Relaxed crystal structures

CuInS2 (P-4m2), relaxed in HSE06:
{"group": "P-4m2", "cell": {"a": 3.948, "c": 5.522}, "sites": [["Cu", "1a", 0, 0, 0], ["In", "1c", 0.5, 0.5, 0.5], ["S", "2g", 0, 0.5, 0.2285]]}

AgInSe2 (P-4m2), relaxed in HSE06:
{"group": "P-4m2", "cell": {"a": 4.219, "c": 6.337}, "sites": [["Ag", "1a", 0, 0, 0], ["In", "1c", 0.5, 0.5, 0.5], ["Se", "2g", 0, 0.5, 0.2565]]}

CuGaSe2 (P-4m2), relaxed in HSE06:
{"group": "P-4m2", "cell": {"a": 3.933, "c": 5.717}, "sites": [["Cu", "1a", 0, 0, 0], ["Ga", "1c", 0.5, 0.5, 0.5], ["Se", "2g", 0, 0.5, 0.2473]]}

AgInS2 (P-4m2), relaxed in HSE06:
{"group": "P-4m2", "cell": {"a": 4.027, "c": 6.103}, "sites": [["Ag", "1a", 0, 0, 0], ["In", "1c", 0.5, 0.5, 0.5], ["S", "2g", 0, 0.5, 0.2619]]}
